Relaxed surfaces of Hg2MoO4 (C2/c)

Miller indices refer to the conventional cell with roughly a = 8.8 Å, b = 12.1 Å, c = 5.0 Å, beta = 116.1°. A slab's termination, or an adsorbate's site, needn't be the most stable one. Unless it was free, the lattice is the bulk crystal's, which may come from another functional.

A (010) slab (8 Hg, 4 Mo and 16 O atoms), relaxed in r2SCAN:
28
Lattice="4.9207 0 0 -1.1721 7.9387 0 0 0 25.0066" pbc="T T F"
O 4.464 1.125 7.286
O 1.745 6.814 7.286
Mo 3.691 0 8.339
Hg 1.125 2.775 8.26
Hg 0.163 5.164 8.26
O 2.249 1.077 8.98
O -0.96 6.862 8.98
O 4.732 1.09 10.119
O 1.477 6.849 10.119
Mo 1.23 0 10.732
Hg 3.675 2.827 10.842
Hg 2.534 5.112 10.842
O 2.034 1.106 11.815
O -0.745 6.833 11.815
O -0.159 2.864 13.192
O 1.448 5.075 13.192
Hg 3.12 1.143 14.164
Hg 3.089 6.796 14.164
Mo 0.644 3.969 14.274
O 2.063 2.879 14.888
O 4.146 5.059 14.888
O -0.374 2.892 16.027
O 1.662 5.046 16.027
Hg 0.749 1.194 16.746
Mo 3.104 3.969 16.667
Hg 0.539 6.744 16.746
O 2.331 2.844 17.721
O 3.878 5.094 17.721

A (010) slab (8 Hg, 4 Mo and 16 O atoms), relaxed in r2SCAN:
28
Lattice="4.9207 0 0 -1.1721 7.9387 0 0 0 25.233" pbc="T T F"
O 0.202 1.168 7.195
O 1.086 6.771 7.195
Hg 3.813 2.854 7.854
Hg 2.395 5.084 7.854
Mo 1.23 0 8.106
O 2.286 0.998 9.085
O -0.998 6.941 9.085
O -0.157 2.869 10.301
O 1.445 5.07 10.301
Hg 3.099 1.128 11.426
Mo 0.644 3.969 11.391
Hg 3.109 6.811 11.426
O 2.045 2.898 12.051
O 4.164 5.041 12.051
O -0.415 2.898 13.182
O 1.703 5.041 13.182
Hg 0.639 1.128 13.807
Mo 3.104 3.969 13.842
Hg 0.649 6.811 13.807
O 2.303 2.869 14.932
O 3.906 5.07 14.932
O 4.746 0.998 16.148
O 1.462 6.941 16.148
Mo 3.691 0 17.127
Hg 1.353 2.854 17.379
Hg -0.065 5.084 17.379
O 2.663 1.168 18.038
O 3.546 6.771 18.038

A (22-1) slab (16 Hg, 8 Mo and 32 O atoms), relaxed in r2SCAN:
56
Lattice="7.3485 0 0 2.7341 9.6265 0 0 0 27.3965" pbc="T T F"
O 3.971 6.828 7.271
O 5.983 2.478 8.067
O 8.302 3.96 8.35
Hg 5.741 0.383 8.481
O 6.348 5.852 8.573
Hg 7.653 7.561 8.681
Hg 3.107 2.773 8.8
Mo 6.65 3.984 8.85
O 4.395 4.451 8.864
Mo 4.127 6.356 8.884
Hg 2.291 0.371 9.172
O 2.473 6.426 9.479
O 4.894 7.927 9.645
O 7.418 0.632 10.522
O 6.696 3.682 10.564
O 4.738 5.971 11.178
O 7.128 7.51 11.309
Hg 4.551 3.94 11.873
Hg 1.919 6.238 11.941
Mo 5.474 7.554 11.851
O 5.174 9.439 11.869
Mo 0.185 0.216 12.21
Hg 3.688 1.553 12.181
O 3.214 7.978 12.166
Hg 8.367 3.89 12.441
O 5.872 0.278 12.742
O 0.925 1.778 12.96
O 5.589 7.161 13.545
O 6.192 4.037 13.851
O 3.508 9.421 14.436
O 3.174 1.294 14.654
Hg 3.414 7.308 14.955
Hg 5.359 0.019 15.216
Mo 1.513 1.356 15.186
O 1.219 3.221 15.23
O 6.607 1.759 15.527
Mo 6.307 3.645 15.545
Hg 2.514 4.961 15.456
Hg 7.23 7.258 15.524
O 4.653 3.689 16.087
O 7.043 5.228 16.219
O 5.085 7.517 16.833
O 1.629 0.94 16.875
O 6.887 3.271 17.752
O 1.959 4.773 17.917
Hg 6.756 1.202 18.225
Mo 7.654 4.843 18.512
O 7.386 6.748 18.532
Mo 5.131 7.214 18.547
Hg 8.674 8.426 18.597
Hg 4.128 3.638 18.715
O 5.433 5.347 18.824
Hg 3.306 1.189 18.915
O 3.479 7.239 19.046
O 5.797 8.721 19.33
O 7.81 4.37 20.125

A (24-1) slab (20 Hg, 10 Mo and 40 O atoms), relaxed in r2SCAN:
70
Lattice="9.8315 0 0 -1.0059 9.9565 0 0 0 28.0029" pbc="T T F"
O 3.484 5.061 7.219
Hg 3.756 0.893 8.847
O 1.648 3.925 8.844
Mo 3.243 4.62 8.828
O 4.217 2.92 9.048
O 6.481 1.648 9.085
Hg 2.485 8.305 9.081
O 5.389 4.959 9.364
O 0.076 7.756 9.643
Hg 5.892 9.572 9.589
O 2.997 6.32 9.658
Hg 5.894 7.001 9.695
Mo 6.245 3.298 9.847
O 7.851 3.932 9.831
Hg 0.268 3.538 10.774
O 3.103 4.368 11.232
O 7.926 6.702 11.214
Mo -0.249 7.255 11.262
Hg 0.159 1.032 11.401
O 0.688 5.624 11.44
O 5.866 2.996 11.516
O 1.977 7.73 11.726
O 7.531 0.401 12.005
Hg 3.426 2.393 12.022
Mo 2.914 6.079 11.959
O 4.549 6.672 12.008
O -0.421 8.979 12.078
Hg 2.363 9.793 12.239
Hg 6.663 6.232 13.426
O 2.568 5.687 13.623
O -0.325 7.025 13.554
O 4.533 9.376 13.587
Mo 6.184 9.94 13.663
Hg 6.586 3.714 13.833
O 7.106 8.299 13.874
O 9.419 0.417 14.129
Hg 0.108 5.003 14.17
Mo -0.495 8.734 14.34
O 7.02 1.692 14.449
O 4.127 3.03 14.38
O 1.155 9.297 14.416
Hg 0.031 2.485 14.577
Hg 3.326 8.88 15.764
O 6.11 9.694 15.925
O 2.145 2.045 15.994
Mo 3.781 2.637 16.044
Hg 3.268 6.324 15.981
O -0.837 8.316 15.998
O 4.717 0.987 16.277
O 0.828 5.721 16.487
O 6.006 3.093 16.563
Hg 6.535 7.685 16.601
Mo 6.943 1.462 16.741
O 8.6 2.014 16.789
O 3.591 4.349 16.77
Hg 6.427 5.179 17.229
O 8.674 4.785 18.172
Mo 0.449 5.419 18.156
Hg 0.8 1.715 18.308
O 3.697 2.397 18.345
O 6.618 0.96 18.36
Hg -0.204 9.101 18.414
O 1.306 3.757 18.639
Hg 4.209 0.411 18.922
O 0.213 7.069 18.918
O 2.477 5.796 18.955
Mo 3.451 4.097 19.175
O 5.046 4.792 19.159
Hg 2.938 7.823 19.156
O 3.21 3.655 20.784

A (20-1) slab (12 Hg, 6 Mo and 24 O atoms), relaxed in r2SCAN:
42
Lattice="7.731 0 0 -1.2541 7.6286 0 0 0 26.9504" pbc="T T F"
O 1.883 5.917 7.575
O 1.798 3.205 8.198
Hg 0.136 1.883 8.423
Hg 5.09 7.438 8.714
Mo 2.387 4.833 8.776
O 4.171 5.539 8.979
O 6.468 3.839 9.285
O 3.739 3.42 10.063
O 1.433 5.256 10.185
Hg 2.919 1.517 10.474
Mo 5.355 4.316 10.504
Hg 0.081 7.176 10.856
O 5.957 6.056 10.95
O 5.17 0.384 11.101
O 5.862 3.363 11.883
O 3.825 5.325 12.031
Hg 1.965 4.252 12.391
Mo 4.439 7.043 12.45
Hg 0.295 2.343 12.763
O 7.291 0.306 12.936
O 0.566 6.22 13.222
O 3.337 7.483 13.729
O 5.597 5.768 14.015
Hg 4.863 3.732 14.187
Mo -0.536 6.66 14.5
Hg 3.192 1.822 14.559
O 1.332 0.749 14.919
O 7.027 2.711 15.067
O -0.012 5.69 15.849
O 6.931 0.018 16
Hg 3.822 6.527 16.094
Mo -0.198 1.758 16.447
Hg 2.238 4.557 16.477
O 3.724 0.818 16.765
O 1.419 2.655 16.888
O 6.42 2.235 17.666
O 0.986 0.535 17.972
Mo 2.77 1.241 18.174
Hg 6.544 6.265 18.237
Hg 5.022 4.191 18.528
O 3.359 2.87 18.752
O 3.274 0.157 19.375
